Relaxed structures from a DFT study of C2H6 adsorbed on Si0.5Ge0.5(100)-(2×1), with one Cl on each dimer atom

They can include metastable forms and reference structures, such as a clean host or a free molecule. Learned potentials proposed many of the starting structures, and made any amorphous part.

A slab (C2Cl8Ge28H22Si28), relaxed in r2SCAN+rVV10 with the first 32 atoms held:
88
Lattice="11.0667 0 0 0 11.0667 0 0 0 32" pbc="T T F"
H 3.596 0.844 5.008
H 9.13 0.837 5.006
H 4.705 1.918 5.013
H 10.255 1.961 5.027
H 0.814 3.579 5.035
H 6.37 3.603 5.013
H 1.926 4.693 5.019
H 7.489 4.716 5.039
H 9.122 6.337 5.039
H 3.593 6.367 5
H 4.722 7.495 5.027
H 10.248 7.492 5.04
H 0.82 9.111 5.042
H 6.348 9.117 5.04
H 1.931 10.231 5.012
H 7.464 10.232 5.009
Ge 2.767 0 5.954
Ge 8.3 0 5.954
Si 0 2.767 5.954
Ge 5.533 2.767 5.954
Ge 2.767 5.533 5.954
Si 8.3 5.533 5.954
Si 0 8.3 5.954
Si 5.533 8.3 5.954
Si 1.383 1.383 7.337
Ge 6.917 1.383 7.337
Si 4.15 4.15 7.337
Ge 9.683 4.15 7.337
Si 1.383 6.917 7.337
Si 6.917 6.917 7.337
Ge 4.15 9.683 7.337
Ge 9.683 9.683 7.337
Si 2.724 2.804 8.667
Si 0.046 5.513 8.697
Ge 5.537 5.533 8.717
Ge 2.753 8.281 8.735
Si 8.258 8.301 8.681
Si 5.546 11.047 8.709
Ge 0.001 0.044 8.756
Ge 8.331 2.743 8.78
Ge 4.114 1.382 9.986
Ge 9.659 6.897 9.987
Si 1.365 4.125 10.12
Si 6.937 4.164 10.061
Si 1.399 9.702 10.059
Si 9.714 1.4 10.215
Ge 4.162 6.922 10.208
Ge 6.904 9.665 10.155
Ge 5.536 2.773 11.366
Si 8.28 5.54 11.374
Ge 11.053 8.321 11.364
Si 2.768 11.057 11.375
Si 0.033 2.766 11.565
Ge 2.727 5.491 11.589
Si 5.537 8.307 11.627
Ge 8.337 11.061 11.612
Si 1.433 1.296 12.825
Si 6.968 6.845 12.845
Si 4.104 9.768 12.844
Ge 6.832 1.415 12.925
Ge 4.218 4.098 12.932
Ge 9.653 4.228 12.863
Ge 1.293 6.963 12.916
Si 9.772 9.628 12.893
Si 5.015 0.445 14.127
Ge 3.269 2.182 14.112
Ge 7.759 3.324 14.132
Si 6.036 5.094 14.123
Si 10.547 6.036 14.15
Ge 8.809 7.78 14.087
Ge 2.249 8.878 14.087
Si 0.48 10.606 14.078
Cl 11.05 0.057 15.997
Cl 5.551 5.627 16.039
Cl 5.498 11 16.048
Cl 2.716 2.681 16.142
Cl 11.011 5.538 16.078
Cl 8.236 8.329 16.1
Cl 2.77 8.391 16.129
Cl 8.272 2.841 16.177
H 0.029 8.389 17.618
C 10.84 8.332 18.677
H 9.495 10.037 18.672
H 10.061 7.575 18.783
H 0.091 10.439 19.092
H 0.658 7.975 19.208
C 10.379 9.683 19.206
H 10.127 9.631 20.267

A slab (C2Cl8Ge28H22Si28), relaxed in r2SCAN+rVV10 with the first 32 atoms held:
88
Lattice="11.0667 0 0 0 11.0667 0 0 0 32" pbc="T T F"
H 3.596 0.844 5.008
H 9.13 0.837 5.006
H 4.705 1.918 5.013
H 10.255 1.961 5.027
H 0.814 3.579 5.035
H 6.37 3.603 5.013
H 1.926 4.693 5.019
H 7.489 4.716 5.039
H 9.122 6.337 5.039
H 3.593 6.367 5
H 4.722 7.495 5.027
H 10.248 7.492 5.04
H 0.82 9.111 5.042
H 6.348 9.117 5.04
H 1.931 10.231 5.012
H 7.464 10.232 5.009
Ge 2.767 0 5.954
Ge 8.3 0 5.954
Si 0 2.767 5.954
Ge 5.533 2.767 5.954
Ge 2.767 5.533 5.954
Si 8.3 5.533 5.954
Si 0 8.3 5.954
Si 5.533 8.3 5.954
Si 1.383 1.383 7.337
Ge 6.917 1.383 7.337
Si 4.15 4.15 7.337
Ge 9.683 4.15 7.337
Si 1.383 6.917 7.337
Si 6.917 6.917 7.337
Ge 4.15 9.683 7.337
Ge 9.683 9.683 7.337
Si 2.725 2.804 8.667
Si 0.047 5.513 8.697
Ge 5.537 5.533 8.716
Ge 2.753 8.28 8.735
Si 8.259 8.301 8.681
Si 5.546 11.048 8.71
Ge 0.001 0.044 8.756
Ge 8.331 2.743 8.78
Ge 4.114 1.383 9.986
Ge 9.659 6.897 9.987
Si 1.366 4.125 10.12
Si 6.937 4.163 10.061
Si 1.4 9.702 10.059
Si 9.715 1.4 10.216
Ge 4.163 6.922 10.208
Ge 6.906 9.665 10.156
Ge 5.537 2.774 11.367
Si 8.28 5.54 11.374
Ge 11.053 8.322 11.364
Si 2.769 11.057 11.374
Si 0.035 2.765 11.565
Ge 2.729 5.49 11.588
Si 5.538 8.306 11.627
Ge 8.338 11.06 11.613
Si 1.434 1.295 12.826
Si 6.969 6.845 12.846
Si 4.105 9.768 12.842
Ge 6.833 1.415 12.925
Ge 4.219 4.098 12.932
Ge 9.653 4.228 12.86
Ge 1.295 6.962 12.914
Si 9.774 9.628 12.896
Si 5.014 0.445 14.126
Ge 3.269 2.182 14.111
Ge 7.761 3.325 14.13
Si 6.038 5.093 14.123
Si 10.55 6.035 14.144
Ge 8.813 7.778 14.087
Ge 2.252 8.876 14.086
Si 0.484 10.604 14.082
Cl 11.059 0.055 16.001
Cl 5.555 5.621 16.04
Cl 5.498 11 16.046
Cl 2.717 2.687 16.14
Cl 11.018 5.543 16.072
Cl 8.252 8.312 16.107
Cl 2.78 8.38 16.124
Cl 8.277 2.844 16.174
H 10.931 8.248 17.691
H 1.708 6.745 18.534
C 0.244 8.339 18.71
H 0.963 9.161 18.717
H 0.158 6.222 19.186
C 0.881 7.04 19.182
H 10.472 8.626 19.347
H 1.273 7.134 20.196

A slab (C2Cl8Ge28H22Si28), relaxed in r2SCAN+rVV10 with the first 32 atoms held:
88
Lattice="11.0667 0 0 0 11.0667 0 0 0 32" pbc="T T F"
H 3.596 0.844 5.008
H 9.13 0.837 5.006
H 4.705 1.918 5.013
H 10.255 1.961 5.027
H 0.814 3.579 5.035
H 6.37 3.603 5.013
H 1.926 4.693 5.019
H 7.489 4.716 5.039
H 9.122 6.337 5.039
H 3.593 6.367 5
H 4.722 7.495 5.027
H 10.248 7.492 5.04
H 0.82 9.111 5.042
H 6.348 9.117 5.04
H 1.931 10.231 5.012
H 7.464 10.232 5.009
Ge 2.767 0 5.954
Ge 8.3 0 5.954
Si 0 2.767 5.954
Ge 5.533 2.767 5.954
Ge 2.767 5.533 5.954
Si 8.3 5.533 5.954
Si 0 8.3 5.954
Si 5.533 8.3 5.954
Si 1.383 1.383 7.337
Ge 6.917 1.383 7.337
Si 4.15 4.15 7.337
Ge 9.683 4.15 7.337
Si 1.383 6.917 7.337
Si 6.917 6.917 7.337
Ge 4.15 9.683 7.337
Ge 9.683 9.683 7.337
Si 2.725 2.805 8.667
Si 0.047 5.513 8.697
Ge 5.537 5.532 8.717
Ge 2.753 8.28 8.736
Si 8.259 8.302 8.682
Si 5.546 11.048 8.71
Ge 0.001 0.043 8.757
Ge 8.331 2.743 8.78
Ge 4.114 1.383 9.986
Ge 9.659 6.897 9.987
Si 1.365 4.125 10.12
Si 6.937 4.163 10.061
Si 1.4 9.702 10.06
Si 9.715 1.4 10.216
Ge 4.163 6.922 10.209
Ge 6.905 9.665 10.156
Ge 5.537 2.773 11.368
Si 8.28 5.54 11.374
Ge 11.052 8.322 11.365
Si 2.769 11.058 11.375
Si 0.034 2.766 11.566
Ge 2.728 5.49 11.589
Si 5.538 8.307 11.629
Ge 8.338 11.06 11.614
Si 1.433 1.296 12.825
Si 6.969 6.845 12.847
Si 4.104 9.769 12.844
Ge 6.833 1.415 12.927
Ge 4.219 4.098 12.932
Ge 9.653 4.228 12.861
Ge 1.294 6.963 12.916
Si 9.773 9.628 12.897
Si 5.014 0.446 14.127
Ge 3.269 2.182 14.113
Ge 7.761 3.325 14.132
Si 6.038 5.093 14.124
Si 10.55 6.035 14.147
Ge 8.812 7.779 14.089
Ge 2.25 8.878 14.089
Si 0.481 10.607 14.081
Cl 11.052 0.067 15.998
Cl 5.55 5.621 16.04
Cl 5.496 11 16.048
Cl 2.72 2.692 16.141
Cl 11.021 5.533 16.073
Cl 8.245 8.319 16.105
Cl 2.768 8.382 16.129
Cl 8.273 2.844 16.176
H 0.085 8.382 17.608
H 1.516 6.609 18.693
H 10.174 7.399 18.689
C 11.007 8.103 18.653
C 1.206 7.5 19.244
H 2.036 8.209 19.211
H 10.703 9.003 19.192
H 1.062 7.21 20.286

A slab (C2Cl8Ge28H22Si28), relaxed in r2SCAN+rVV10 with the first 32 atoms held:
88
Lattice="11.0667 0 0 0 11.0667 0 0 0 32" pbc="T T F"
H 3.596 0.844 5.008
H 9.13 0.837 5.006
H 4.705 1.918 5.013
H 10.255 1.961 5.027
H 0.814 3.579 5.035
H 6.37 3.603 5.013
H 1.926 4.693 5.019
H 7.489 4.716 5.039
H 9.122 6.337 5.039
H 3.593 6.367 5
H 4.722 7.495 5.027
H 10.248 7.492 5.04
H 0.82 9.111 5.042
H 6.348 9.117 5.04
H 1.931 10.231 5.012
H 7.464 10.232 5.009
Ge 2.767 0 5.954
Ge 8.3 0 5.954
Si 0 2.767 5.954
Ge 5.533 2.767 5.954
Ge 2.767 5.533 5.954
Si 8.3 5.533 5.954
Si 0 8.3 5.954
Si 5.533 8.3 5.954
Si 1.383 1.383 7.337
Ge 6.917 1.383 7.337
Si 4.15 4.15 7.337
Ge 9.683 4.15 7.337
Si 1.383 6.917 7.337
Si 6.917 6.917 7.337
Ge 4.15 9.683 7.337
Ge 9.683 9.683 7.337
Si 2.725 2.804 8.668
Si 0.046 5.513 8.697
Ge 5.537 5.533 8.717
Ge 2.753 8.281 8.735
Si 8.258 8.301 8.682
Si 5.546 11.047 8.709
Ge 0.001 0.044 8.757
Ge 8.331 2.743 8.779
Ge 4.115 1.382 9.986
Ge 9.659 6.897 9.986
Si 1.365 4.126 10.119
Si 6.938 4.163 10.06
Si 1.4 9.701 10.059
Si 9.714 1.4 10.215
Ge 4.164 6.924 10.208
Ge 6.905 9.665 10.157
Ge 5.54 2.772 11.365
Si 8.28 5.541 11.374
Ge 11.053 8.322 11.364
Si 2.769 11.056 11.375
Si 0.033 2.766 11.564
Ge 2.729 5.492 11.586
Si 5.538 8.307 11.63
Ge 8.337 11.061 11.614
Si 1.433 1.296 12.821
Si 6.97 6.846 12.848
Si 4.105 9.769 12.848
Ge 6.833 1.415 12.928
Ge 4.221 4.099 12.926
Ge 9.654 4.228 12.861
Ge 1.294 6.963 12.915
Si 9.772 9.628 12.895
Si 5.011 0.449 14.13
Ge 3.268 2.187 14.104
Ge 7.762 3.324 14.132
Si 6.038 5.093 14.122
Si 10.549 6.035 14.147
Ge 8.814 7.78 14.089
Ge 2.247 8.877 14.088
Si 0.482 10.608 14.078
Cl 11.064 0.07 15.996
Cl 5.552 5.624 16.037
Cl 2.705 2.717 16.123
Cl 11.012 5.537 16.075
Cl 8.257 8.322 16.108
Cl 2.752 8.379 16.131
Cl 5.481 11.009 16.056
Cl 8.277 2.841 16.175
H 2.649 10.99 17.753
H 1.054 1.686 18.614
C 2.684 0.26 18.791
H 3.48 1.004 18.865
H 0.55 0.088 19.154
C 1.344 0.833 19.231
H 2.971 10.471 19.405
H 1.376 1.173 20.268
